Relaxed structures from a DFT study of these cases:
- RuO4 adsorbed on AlN(0001), with NH2 on three in four of the top Al atoms and NH3 on the rest
- the reaction N-H* + RuO4 → N-RuO3(OH)* on AlN(0001), with NH2 on three in four of the top Al atoms and NH3 on the rest

They can include metastable forms and reference structures, such as a clean host or a free molecule. Learned potentials proposed many of the starting structures, and made any amorphous part.

A slab (Al48H36N60O4Ru), relaxed in r2SCAN+rVV10 with the first 57 atoms held:
149
Lattice="10.7517 0 0 -5.3759 9.3113 0 0 0 30" pbc="T T F"
H 1.787 0.009 6
H -0.886 1.552 6
H 1.786 3.095 6
H 7.163 3.113 6
H 4.49 4.656 6
H 1.787 6.216 6
H 7.163 6.199 6
H -0.885 7.759 6
H 1.787 9.303 6
N 7.169 0.002 7.022
N 4.48 1.552 7.023
N 9.854 1.552 7.022
N 1.793 3.106 7.022
N 7.169 3.103 7.022
N -0.896 4.656 7.023
N 4.478 4.656 7.022
N -3.583 6.209 7.023
N 1.793 6.206 7.022
N -0.897 7.76 7.023
N 4.48 7.759 7.023
N -3.583 9.31 7.023
Al 3.621 0.063 7.587
Al 0.896 1.552 7.617
Al 6.199 1.552 7.587
Al 3.62 3.04 7.587
Al -1.755 3.167 7.587
Al 0.823 4.656 7.587
Al 6.272 4.656 7.617
Al -1.755 6.144 7.587
Al 3.62 6.271 7.587
Al 0.896 7.76 7.617
Al 6.199 7.759 7.587
Al 3.621 9.248 7.587
N 3.584 0 9.482
N 8.96 0 9.482
N 0.896 1.552 9.482
N 6.272 1.552 9.482
N -1.792 3.104 9.482
N 3.584 3.104 9.482
N 0.896 4.656 9.482
N 6.272 4.656 9.482
N -1.792 6.208 9.482
N 3.584 6.208 9.482
N -4.48 7.759 9.482
N 0.896 7.759 9.482
Al 1.792 0 10.07
Al 7.168 0 10.07
Al -0.896 1.552 10.07
Al 4.48 1.552 10.07
Al 1.792 3.104 10.07
Al 7.168 3.104 10.07
Al -0.896 4.656 10.07
Al 4.48 4.656 10.07
Al -3.584 6.208 10.07
Al 1.792 6.208 10.07
Al -0.896 7.759 10.07
Al 4.48 7.759 10.07
N -0.889 1.55 11.945
N 7.167 3.112 11.945
N 1.787 9.307 11.946
N 1.794 0.005 11.951
N 4.477 1.552 11.957
N 1.788 3.102 11.952
N -0.895 4.658 11.958
N 4.483 4.653 11.952
N 1.793 6.211 11.951
N 7.163 6.207 11.951
N -0.893 7.755 11.95
N 4.482 7.758 11.958
Al 6.277 1.557 12.549
Al 8.956 0.004 12.55
Al 0.898 1.552 12.583
Al 3.578 3.107 12.568
Al 8.959 3.097 12.554
Al 0.901 4.659 12.568
Al 6.271 4.658 12.584
Al -1.8 6.21 12.568
Al 3.584 6.201 12.567
Al -4.472 7.765 12.568
Al 0.894 7.756 12.578
Al -1.79 9.303 12.567
N 8.951 0.005 14.425
N 6.28 1.562 14.423
N 8.962 3.091 14.429
N 0.897 1.551 14.462
N 3.573 3.101 14.453
N 0.898 4.667 14.454
N 6.271 4.658 14.463
N -1.811 6.203 14.452
N 3.591 6.2 14.453
N -4.473 7.779 14.452
N 0.894 7.756 14.455
N -1.777 9.298 14.451
Al 7.158 0.006 15.04
Al 4.49 1.551 14.972
Al -0.903 4.648 14.974
Al 4.477 7.769 14.97
Al 1.811 0.018 15.088
Al 9.855 1.543 15.065
Al 1.779 3.107 15.091
Al 7.176 3.108 15.066
Al 4.482 4.643 15.092
Al 1.803 6.217 15.087
Al 7.145 6.215 15.088
Al -0.889 7.736 15.085
N 7.077 0.015 16.902
N 1.962 0.153 16.927
N 9.908 1.434 16.928
N 4.594 1.553 16.904
N 1.634 3.164 16.933
N 7.252 3.212 16.921
N 4.507 4.495 16.935
N -0.96 4.57 16.905
N 1.9 6.304 16.935
N 6.962 6.271 16.93
N -0.838 7.549 16.924
N 4.462 7.848 16.901
H 5.426 1.005 17.19
H -0.002 1.915 17.244
H 4.699 2.531 17.209
H -0.182 3.98 17.223
H -1.871 4.135 17.173
H 1.723 8.353 17.203
H 4.542 8.848 17.182
H 7.905 0.429 17.316
H 3.732 1.157 17.287
H 6.4 3.663 17.252
H -0.86 5.517 17.279
H 5.246 7.288 17.253
H 3.58 7.47 17.257
H 9.163 1.894 17.438
H 7.287 2.342 17.438
H 1.775 4.039 17.417
H 3.669 4.22 17.425
H -3.571 7.136 17.405
H -1.691 7.276 17.391
H -2.748 8.864 17.394
H 1.154 0.272 17.522
H 1.994 2.392 17.478
H 5.025 5.177 17.473
H 7.256 5.494 17.506
H 2.588 5.789 17.462
H 1.053 6.427 17.474
H -0.342 8.198 17.52
O 2.641 7.987 19.525
O 0.118 9.137 19.6
O 7.754 1.434 19.687
Ru 1.714 9.26 20.143
O 1.73 9.152 21.824

A slab (Al48H36N60O4Ru), relaxed in r2SCAN+rVV10 with the first 57 atoms held:
149
Lattice="10.7517 0 0 -5.3759 9.3113 0 0 0 30" pbc="T T F"
H 1.787 0.009 6
H -0.886 1.552 6
H 1.786 3.095 6
H 7.163 3.113 6
H 4.49 4.656 6
H 1.787 6.216 6
H 7.163 6.199 6
H -0.885 7.759 6
H 1.787 9.303 6
N 7.169 0.002 7.022
N 4.48 1.552 7.023
N 9.854 1.552 7.022
N 1.793 3.106 7.022
N 7.169 3.103 7.022
N -0.896 4.656 7.023
N 4.478 4.656 7.022
N -3.583 6.209 7.023
N 1.793 6.206 7.022
N -0.897 7.76 7.023
N 4.48 7.759 7.023
N -3.583 9.31 7.023
Al 3.621 0.063 7.587
Al 0.896 1.552 7.617
Al 6.199 1.552 7.587
Al 3.62 3.04 7.587
Al -1.755 3.167 7.587
Al 0.823 4.656 7.587
Al 6.272 4.656 7.617
Al -1.755 6.144 7.587
Al 3.62 6.271 7.587
Al 0.896 7.76 7.617
Al 6.199 7.759 7.587
Al 3.621 9.248 7.587
N 3.584 0 9.482
N 8.96 0 9.482
N 0.896 1.552 9.482
N 6.272 1.552 9.482
N -1.792 3.104 9.482
N 3.584 3.104 9.482
N 0.896 4.656 9.482
N 6.272 4.656 9.482
N -1.792 6.208 9.482
N 3.584 6.208 9.482
N -4.48 7.759 9.482
N 0.896 7.759 9.482
Al 1.792 0 10.07
Al 7.168 0 10.07
Al -0.896 1.552 10.07
Al 4.48 1.552 10.07
Al 1.792 3.104 10.07
Al 7.168 3.104 10.07
Al -0.896 4.656 10.07
Al 4.48 4.656 10.07
Al -3.584 6.208 10.07
Al 1.792 6.208 10.07
Al -0.896 7.759 10.07
Al 4.48 7.759 10.07
N 1.792 0.007 11.944
N 7.162 6.202 11.946
N -0.889 7.757 11.946
N -0.892 1.55 11.952
N 4.481 1.554 11.958
N 1.788 3.104 11.951
N 7.168 3.108 11.952
N -0.895 4.655 11.958
N 4.484 4.651 11.952
N 1.794 6.213 11.951
N 4.478 7.758 11.957
N 1.787 9.31 11.951
Al 8.953 0.002 12.563
Al 0.898 1.554 12.578
Al 6.278 1.556 12.569
Al 3.576 3.107 12.569
Al 8.959 3.098 12.565
Al 0.902 4.661 12.567
Al 6.271 4.654 12.585
Al -1.798 6.212 12.554
Al 3.585 6.198 12.566
Al -4.473 7.762 12.552
Al 0.898 7.759 12.583
Al -1.792 9.305 12.554
N -1.805 6.212 14.429
N -4.469 7.768 14.426
N -1.789 9.3 14.428
N 3.572 9.308 14.445
N 0.899 1.554 14.455
N 6.276 1.563 14.454
N -1.784 3.097 14.451
N 3.565 3.1 14.455
N 0.9 4.674 14.452
N 6.271 4.652 14.465
N 3.596 6.193 14.451
N 0.898 7.758 14.461
Al 4.475 1.545 14.974
Al -0.9 4.666 14.973
Al 4.488 7.758 14.964
Al 1.8 0.005 15.062
Al 7.156 0.004 15.091
Al -0.889 1.538 15.066
Al 1.768 3.11 15.087
Al 7.18 3.11 15.097
Al 4.485 4.634 15.088
Al 1.809 6.224 15.084
Al 7.159 6.213 15.065
Al -0.897 7.751 15.064
N 1.873 0.114 16.92
N 7.016 0.053 16.931
N 9.873 1.402 16.916
N 4.413 1.471 16.905
N 1.571 3.177 16.927
N 7.269 3.22 16.942
N 4.519 4.456 16.932
N -0.951 4.752 16.904
N 7.033 6.238 16.924
N 1.933 6.343 16.926
N -0.853 7.639 16.923
N 4.593 7.768 16.891
H 5.195 0.889 17.225
H 3.506 1.027 17.171
H -1.851 4.365 17.213
H -0.88 5.756 17.177
H 5.429 7.207 17.168
H -0.028 8.143 17.243
H 4.716 8.744 17.191
H 1.05 0.6 17.264
H 4.504 2.419 17.281
H -0.179 4.196 17.282
H 7.044 5.274 17.255
H 3.733 7.391 17.294
H 8.999 1.175 17.369
H 6.397 3.361 17.438
H 1.759 4.064 17.373
H 3.659 4.196 17.393
H 2.621 5.804 17.432
H -2.947 6.674 17.413
H -1.618 8.093 17.407
H -3.522 8.545 17.421
H 7.131 0.908 17.453
H -0.371 2.094 17.452
H 1.895 2.43 17.527
H 7.898 2.677 17.513
H 5.019 5.114 17.515
H 1.133 6.504 17.522
H 1.944 8.571 17.479
O 10.571 0.045 19.561
O 2.954 7.759 19.62
O 8.083 1.201 19.721
Ru 3.645 9.189 20.21
O 3.72 9.145 21.894

A slab (Al48H36N60O4Ru), relaxed in r2SCAN+rVV10 with the first 57 atoms held:
149
Lattice="10.7517 0 0 -5.3759 9.3113 0 0 0 30" pbc="T T F"
H 1.787 0.009 6
H -0.886 1.552 6
H 1.786 3.095 6
H 7.163 3.113 6
H 4.49 4.656 6
H 1.787 6.216 6
H 7.163 6.199 6
H -0.885 7.759 6
H 1.787 9.303 6
N 7.169 0.002 7.022
N 4.48 1.552 7.023
N 9.854 1.552 7.022
N 1.793 3.106 7.022
N 7.169 3.103 7.022
N -0.896 4.656 7.023
N 4.478 4.656 7.022
N -3.583 6.209 7.023
N 1.793 6.206 7.022
N -0.897 7.76 7.023
N 4.48 7.759 7.023
N -3.583 9.31 7.023
Al 3.621 0.063 7.587
Al 0.896 1.552 7.617
Al 6.199 1.552 7.587
Al 3.62 3.04 7.587
Al -1.755 3.167 7.587
Al 0.823 4.656 7.587
Al 6.272 4.656 7.617
Al -1.755 6.144 7.587
Al 3.62 6.271 7.587
Al 0.896 7.76 7.617
Al 6.199 7.759 7.587
Al 3.621 9.248 7.587
N 3.584 0 9.482
N 8.96 0 9.482
N 0.896 1.552 9.482
N 6.272 1.552 9.482
N -1.792 3.104 9.482
N 3.584 3.104 9.482
N 0.896 4.656 9.482
N 6.272 4.656 9.482
N -1.792 6.208 9.482
N 3.584 6.208 9.482
N -4.48 7.759 9.482
N 0.896 7.759 9.482
Al 1.792 0 10.07
Al 7.168 0 10.07
Al -0.896 1.552 10.07
Al 4.48 1.552 10.07
Al 1.792 3.104 10.07
Al 7.168 3.104 10.07
Al -0.896 4.656 10.07
Al 4.48 4.656 10.07
Al -3.584 6.208 10.07
Al 1.792 6.208 10.07
Al -0.896 7.759 10.07
Al 4.48 7.759 10.07
N 1.791 0.008 11.945
N 7.163 6.203 11.946
N -0.889 7.758 11.945
N -0.893 1.549 11.952
N 4.481 1.554 11.958
N 1.787 3.103 11.951
N 7.169 3.107 11.951
N -0.894 4.654 11.958
N 4.482 4.652 11.95
N 1.794 6.213 11.951
N 4.477 7.759 11.957
N 1.788 9.31 11.953
Al -4.475 7.764 12.55
Al 8.954 0.003 12.568
Al 0.895 1.554 12.584
Al 6.277 1.555 12.568
Al 3.575 3.106 12.567
Al 8.96 3.097 12.567
Al 0.903 4.661 12.568
Al 6.27 4.653 12.578
Al -1.795 6.212 12.551
Al 3.585 6.2 12.567
Al 0.898 7.759 12.583
Al -1.792 9.305 12.554
N -1.802 6.213 14.425
N -4.471 7.77 14.423
N -1.789 9.298 14.43
N 0.895 1.554 14.463
N 6.274 1.563 14.454
N -1.784 3.097 14.453
N 3.565 3.099 14.452
N 0.902 4.675 14.452
N 6.27 4.652 14.455
N 3.599 6.194 14.451
N 0.897 7.758 14.463
N 3.573 9.308 14.453
Al 4.473 1.545 14.975
Al -0.899 4.665 14.97
Al 7.158 6.214 15.041
Al 4.49 7.758 14.972
Al 1.8 0.004 15.066
Al 7.155 0.004 15.091
Al 9.858 1.539 15.092
Al 1.769 3.111 15.088
Al 7.178 3.113 15.086
Al 4.487 4.632 15.083
Al 1.811 6.225 15.088
Al -0.897 7.751 15.066
N 1.876 0.11 16.921
N 7.01 0.061 16.933
N 9.883 1.391 16.935
N 4.416 1.467 16.905
N 1.586 3.169 16.929
N 7.275 3.199 16.936
N 4.536 4.443 16.922
N -0.913 4.745 16.901
N 7.073 6.221 16.902
N 1.962 6.36 16.927
N -0.845 7.64 16.928
N 4.595 7.759 16.904
H 5.194 0.877 17.223
H 3.505 1.032 17.172
H 7.101 5.245 17.199
H -0.833 5.746 17.18
H 5.427 7.209 17.188
H -0.004 8.122 17.245
H 4.701 8.736 17.21
H 1.025 0.561 17.251
H 4.517 2.414 17.28
H -0.128 4.186 17.253
H -1.793 4.368 17.259
H -2.856 6.639 17.321
H 3.733 7.364 17.288
H 7.15 0.935 17.418
H 9.045 1.114 17.424
H 1.803 4.034 17.403
H 3.682 4.17 17.388
H 2.627 5.76 17.394
H -1.591 8.099 17.436
H -3.464 8.554 17.443
H -0.352 2.073 17.475
H 1.881 2.393 17.507
H 7.965 2.686 17.463
H 6.427 3.322 17.475
H 5.031 5.091 17.52
H 1.153 6.477 17.522
H 1.993 8.599 17.478
O -2.725 4.883 19.519
O 5.469 5.953 19.606
O -3.072 7.631 19.697
Ru 7.062 6.123 20.146
O 7.084 6.007 21.826

A slab (Al48H36N60O4Ru), relaxed in r2SCAN+rVV10 with the first 57 atoms held:
149
Lattice="10.7517 0 0 -5.3759 9.3113 0 0 0 30" pbc="T T F"
H 1.787 0.009 6
H -0.886 1.552 6
H 1.786 3.095 6
H 7.163 3.113 6
H 4.49 4.656 6
H 1.787 6.216 6
H 7.163 6.199 6
H -0.885 7.759 6
H 1.787 9.303 6
N 7.169 0.002 7.022
N 4.48 1.552 7.023
N 9.854 1.552 7.022
N 1.793 3.106 7.022
N 7.169 3.103 7.022
N -0.896 4.656 7.023
N 4.478 4.656 7.022
N -3.583 6.209 7.023
N 1.793 6.206 7.022
N -0.897 7.76 7.023
N 4.48 7.759 7.023
N -3.583 9.31 7.023
Al 3.621 0.063 7.587
Al 0.896 1.552 7.617
Al 6.199 1.552 7.587
Al 3.62 3.04 7.587
Al -1.755 3.167 7.587
Al 0.823 4.656 7.587
Al 6.272 4.656 7.617
Al -1.755 6.144 7.587
Al 3.62 6.271 7.587
Al 0.896 7.76 7.617
Al 6.199 7.759 7.587
Al 3.621 9.248 7.587
N 3.584 0 9.482
N 8.96 0 9.482
N 0.896 1.552 9.482
N 6.272 1.552 9.482
N -1.792 3.104 9.482
N 3.584 3.104 9.482
N 0.896 4.656 9.482
N 6.272 4.656 9.482
N -1.792 6.208 9.482
N 3.584 6.208 9.482
N -4.48 7.759 9.482
N 0.896 7.759 9.482
Al 1.792 0 10.07
Al 7.168 0 10.07
Al -0.896 1.552 10.07
Al 4.48 1.552 10.07
Al 1.792 3.104 10.07
Al 7.168 3.104 10.07
Al -0.896 4.656 10.07
Al 4.48 4.656 10.07
Al -3.584 6.208 10.07
Al 1.792 6.208 10.07
Al -0.896 7.759 10.07
Al 4.48 7.759 10.07
N 1.79 0.007 11.945
N 7.161 6.203 11.945
N -0.889 7.757 11.946
N 7.165 -0.001 11.951
N -0.892 1.549 11.952
N 4.481 1.555 11.958
N 1.787 3.103 11.951
N 7.169 3.108 11.952
N -0.894 4.653 11.957
N 4.483 4.652 11.952
N 1.794 6.212 11.95
N 4.478 7.759 11.958
Al -1.799 6.21 12.549
Al 8.954 0.003 12.568
Al 0.895 1.554 12.583
Al 6.278 1.556 12.567
Al 3.575 3.107 12.568
Al 8.96 3.097 12.568
Al 0.902 4.661 12.567
Al 6.27 4.654 12.584
Al 3.586 6.199 12.568
Al -4.474 7.762 12.554
Al 0.9 7.759 12.578
Al -1.794 9.306 12.551
N -1.805 6.21 14.423
N -4.47 7.768 14.429
N -1.792 9.3 14.425
N 0.896 1.554 14.462
N 6.274 1.562 14.453
N -1.784 3.096 14.453
N 3.564 3.099 14.453
N 0.9 4.676 14.452
N 6.27 4.654 14.463
N 3.598 6.194 14.453
N 0.9 7.76 14.455
N 3.573 9.308 14.453
Al 4.474 1.544 14.971
Al -0.9 4.665 14.972
Al -0.896 7.748 15.04
Al 4.49 7.757 14.974
Al 1.8 0.004 15.065
Al 7.155 0.005 15.085
Al 9.859 1.539 15.09
Al 1.767 3.112 15.088
Al 7.178 3.112 15.092
Al 4.485 4.633 15.088
Al 1.809 6.225 15.085
Al 7.16 6.213 15.066
N 7.034 0.048 16.933
N 1.866 0.108 16.927
N 9.88 1.384 16.932
N 4.41 1.491 16.903
N 1.574 3.176 16.927
N 7.29 3.208 16.935
N 4.526 4.445 16.93
N -0.955 4.753 16.902
N 7.031 6.227 16.922
N 1.945 6.365 16.925
N -0.862 7.671 16.902
N 4.586 7.748 16.904
H 1.028 0.594 17.242
H 3.502 1.063 17.18
H -1.854 4.355 17.207
H -0.896 5.748 17.189
H 5.418 7.177 17.173
H -0.03 8.178 17.2
H 4.706 8.717 17.223
H 5.176 0.913 17.259
H 4.505 2.45 17.255
H -0.181 4.205 17.287
H 7.068 5.266 17.254
H 3.715 7.36 17.278
H -1.633 8.181 17.318
H 9.049 1.066 17.409
H 7.943 2.621 17.431
H 1.757 4.053 17.395
H 3.666 4.199 17.401
H 2.605 5.76 17.394
H -2.985 6.696 17.438
H -3.529 8.546 17.441
H 7.123 0.905 17.459
H -0.39 2.084 17.481
H 1.872 2.417 17.524
H 6.439 3.323 17.47
H 5.047 5.09 17.508
H 1.133 6.472 17.519
H 1.975 8.568 17.478
O -0.096 9.102 19.52
O 0.04 6.329 19.606
O -2.427 7.605 19.683
Ru -0.802 7.694 20.14
O -0.714 7.759 21.821

A slab (Al48H36N60O4Ru), relaxed in r2SCAN+rVV10 with the first 57 atoms held:
149
Lattice="10.7517 0 0 -5.3759 9.3113 0 0 0 30" pbc="T T F"
H 1.787 0.009 6
H -0.886 1.552 6
H 1.786 3.095 6
H 7.163 3.113 6
H 4.49 4.656 6
H 1.787 6.216 6
H 7.163 6.199 6
H -0.885 7.759 6
H 1.787 9.303 6
N 7.169 0.002 7.022
N 4.48 1.552 7.023
N 9.854 1.552 7.022
N 1.793 3.106 7.022
N 7.169 3.103 7.022
N -0.896 4.656 7.023
N 4.478 4.656 7.022
N -3.583 6.209 7.023
N 1.793 6.206 7.022
N -0.897 7.76 7.023
N 4.48 7.759 7.023
N -3.583 9.31 7.023
Al 3.621 0.063 7.587
Al 0.896 1.552 7.617
Al 6.199 1.552 7.587
Al 3.62 3.04 7.587
Al -1.755 3.167 7.587
Al 0.823 4.656 7.587
Al 6.272 4.656 7.617
Al -1.755 6.144 7.587
Al 3.62 6.271 7.587
Al 0.896 7.76 7.617
Al 6.199 7.759 7.587
Al 3.621 9.248 7.587
N 3.584 0 9.482
N 8.96 0 9.482
N 0.896 1.552 9.482
N 6.272 1.552 9.482
N -1.792 3.104 9.482
N 3.584 3.104 9.482
N 0.896 4.656 9.482
N 6.272 4.656 9.482
N -1.792 6.208 9.482
N 3.584 6.208 9.482
N -4.48 7.759 9.482
N 0.896 7.759 9.482
Al 1.792 0 10.07
Al 7.168 0 10.07
Al -0.896 1.552 10.07
Al 4.48 1.552 10.07
Al 1.792 3.104 10.07
Al 7.168 3.104 10.07
Al -0.896 4.656 10.07
Al 4.48 4.656 10.07
Al -3.584 6.208 10.07
Al 1.792 6.208 10.07
Al -0.896 7.759 10.07
Al 4.48 7.759 10.07
N 1.791 0.007 11.945
N 7.163 6.203 11.946
N -0.889 7.757 11.946
N -0.893 1.549 11.951
N 4.481 1.554 11.957
N 1.787 3.103 11.951
N 7.168 3.109 11.951
N -0.894 4.655 11.957
N 4.483 4.652 11.951
N 1.794 6.212 11.952
N 4.478 7.758 11.957
N 1.787 9.309 11.951
Al 8.953 0.001 12.563
Al 0.896 1.553 12.579
Al 6.278 1.556 12.567
Al 3.577 3.107 12.567
Al 8.959 3.099 12.564
Al 0.903 4.662 12.568
Al 6.27 4.655 12.583
Al -1.798 6.212 12.554
Al 3.585 6.199 12.569
Al -4.473 7.762 12.554
Al 0.898 7.759 12.584
Al -1.792 9.305 12.553
N -1.784 3.098 14.448
N -1.804 6.213 14.428
N -4.47 7.768 14.43
N -1.791 9.3 14.428
N 3.572 9.306 14.445
N 0.895 1.554 14.458
N 6.277 1.563 14.451
N 3.567 3.098 14.453
N 0.902 4.673 14.454
N 6.27 4.654 14.461
N 3.598 6.193 14.455
N 0.899 7.758 14.463
Al 4.477 1.543 14.973
Al -0.9 4.665 14.972
Al 4.489 7.759 14.973
Al 1.8 0.005 15.064
Al 7.157 0.004 15.092
Al 9.854 1.536 15.07
Al 1.771 3.109 15.079
Al 7.18 3.113 15.087
Al 4.487 4.632 15.089
Al 1.81 6.225 15.092
Al 7.16 6.213 15.064
Al -0.896 7.752 15.063
N 1.882 0.095 16.923
N 7.024 0.064 16.933
N 9.917 1.423 16.914
N 4.443 1.461 16.904
N 1.613 3.158 16.928
N 7.287 3.205 16.929
N 4.537 4.443 16.93
N -0.931 4.777 16.9
N 7.038 6.229 16.924
N 1.953 6.35 16.933
N -0.847 7.64 16.921
N 4.582 7.766 16.905
H 5.244 0.887 17.205
H 3.549 1.01 17.187
H -1.814 4.388 17.243
H 7.052 5.263 17.248
H -0.872 5.792 17.156
H 5.416 7.205 17.182
H -0.015 8.129 17.246
H 4.695 8.738 17.215
H 1.071 0.587 17.288
H 4.531 2.409 17.278
H -0.148 4.253 17.294
H 3.713 7.375 17.28
H 7.229 0.927 17.414
H -0.227 2.095 17.368
H 1.793 4.038 17.39
H 3.688 4.184 17.41
H 2.621 5.753 17.399
H -2.936 6.66 17.41
H -1.606 8.101 17.409
H -3.511 8.518 17.41
H 9.125 1.203 17.497
H 1.964 2.408 17.51
H 7.981 2.716 17.472
H 6.44 3.323 17.47
H 5.053 5.095 17.507
H 1.147 6.461 17.532
H 1.98 8.584 17.47
O 9.037 2.891 19.589
O 0.641 4.333 19.617
O 0.698 1.582 19.773
Ru -0.15 2.969 20.234
O -0.224 3.07 21.915

A slab (Al48H36N60O4Ru), relaxed in r2SCAN+rVV10 with the first 57 atoms held:
149
Lattice="10.7517 0 0 -5.3759 9.3113 0 0 0 30" pbc="T T F"
H 1.787 0.009 6
H -0.886 1.552 6
H 1.786 3.095 6
H 7.163 3.113 6
H 4.49 4.656 6
H 1.787 6.216 6
H 7.163 6.199 6
H -0.885 7.759 6
H 1.787 9.303 6
N 7.169 0.002 7.022
N 4.48 1.552 7.023
N 9.854 1.552 7.022
N 1.793 3.106 7.022
N 7.169 3.103 7.022
N -0.896 4.656 7.023
N 4.478 4.656 7.022
N -3.583 6.209 7.023
N 1.793 6.206 7.022
N -0.897 7.76 7.023
N 4.48 7.759 7.023
N -3.583 9.31 7.023
Al 3.621 0.063 7.587
Al 0.896 1.552 7.617
Al 6.199 1.552 7.587
Al 3.62 3.04 7.587
Al -1.755 3.167 7.587
Al 0.823 4.656 7.587
Al 6.272 4.656 7.617
Al -1.755 6.144 7.587
Al 3.62 6.271 7.587
Al 0.896 7.76 7.617
Al 6.199 7.759 7.587
Al 3.621 9.248 7.587
N 3.584 0 9.482
N 8.96 0 9.482
N 0.896 1.552 9.482
N 6.272 1.552 9.482
N -1.792 3.104 9.482
N 3.584 3.104 9.482
N 0.896 4.656 9.482
N 6.272 4.656 9.482
N -1.792 6.208 9.482
N 3.584 6.208 9.482
N -4.48 7.759 9.482
N 0.896 7.759 9.482
Al 1.792 0 10.07
Al 7.168 0 10.07
Al -0.896 1.552 10.07
Al 4.48 1.552 10.07
Al 1.792 3.104 10.07
Al 7.168 3.104 10.07
Al -0.896 4.656 10.07
Al 4.48 4.656 10.07
Al -3.584 6.208 10.07
Al 1.792 6.208 10.07
Al -0.896 7.759 10.07
Al 4.48 7.759 10.07
N 1.791 0.006 11.944
N 7.163 6.203 11.946
N -0.889 7.757 11.947
N -0.893 1.549 11.951
N 4.481 1.554 11.958
N 1.788 3.105 11.95
N 7.167 3.108 11.951
N -0.894 4.656 11.957
N 4.483 4.652 11.952
N 1.793 6.213 11.953
N 4.478 7.758 11.956
N 1.787 9.309 11.951
Al 8.952 0.001 12.562
Al 0.898 1.554 12.574
Al 6.278 1.555 12.569
Al 3.577 3.107 12.567
Al 8.959 3.1 12.563
Al 0.902 4.662 12.568
Al 6.27 4.654 12.584
Al -1.798 6.212 12.556
Al 3.585 6.199 12.569
Al -4.474 7.762 12.553
Al 0.898 7.76 12.586
Al -1.792 9.304 12.553
N -1.785 3.099 14.446
N -1.804 6.211 14.432
N -4.472 7.768 14.428
N -1.79 9.299 14.428
N 3.571 9.306 14.445
N 0.9 1.554 14.45
N 6.276 1.562 14.454
N 3.566 3.099 14.452
N 0.9 4.673 14.455
N 6.27 4.654 14.463
N 3.596 6.195 14.455
N 0.898 7.76 14.467
Al 4.475 1.544 14.972
Al -0.9 4.664 14.978
Al 4.488 7.76 14.975
Al 1.8 0.004 15.059
Al 7.157 0.007 15.097
Al 9.86 1.538 15.053
Al 1.769 3.109 15.08
Al 7.18 3.112 15.093
Al 4.485 4.633 15.088
Al 1.808 6.223 15.091
Al 7.158 6.214 15.067
Al -0.898 7.751 15.066
N 7.034 0.045 16.941
N 1.861 0.107 16.918
N 9.886 1.411 16.897
N 4.422 1.465 16.904
N 1.604 3.152 16.924
N 7.268 3.226 16.935
N 4.509 4.442 16.929
N -0.971 4.759 16.911
N 7.02 6.234 16.924
N 1.933 6.347 16.934
N -0.86 7.642 16.925
N 4.57 7.745 16.906
H 1.022 0.585 17.24
H 5.206 0.883 17.22
H 3.518 1.024 17.177
H -1.877 4.365 17.206
H -0.917 5.767 17.175
H 5.405 7.178 17.175
H 4.515 2.412 17.28
H -0.215 4.225 17.338
H 7.039 5.271 17.255
H 3.701 7.345 17.273
H -0.032 8.134 17.255
H 4.683 8.701 17.253
H 9.043 1.135 17.378
H -0.366 2.136 17.396
H 6.39 3.366 17.421
H 1.721 4.022 17.423
H 3.647 4.159 17.376
H 2.577 5.732 17.411
H -2.977 6.683 17.427
H -1.626 8.099 17.407
H -3.543 8.535 17.414
H 7.157 0.88 17.494
H 1.88 2.387 17.523
H 7.869 2.64 17.492
H 4.993 5.099 17.526
H 1.11 6.471 17.508
H 1.951 8.543 17.468
O -0.007 0.183 19.641
O 0.114 2.937 19.602
O 8.41 1.662 19.669
Ru -0.735 1.6 20.204
O -0.703 1.632 21.889
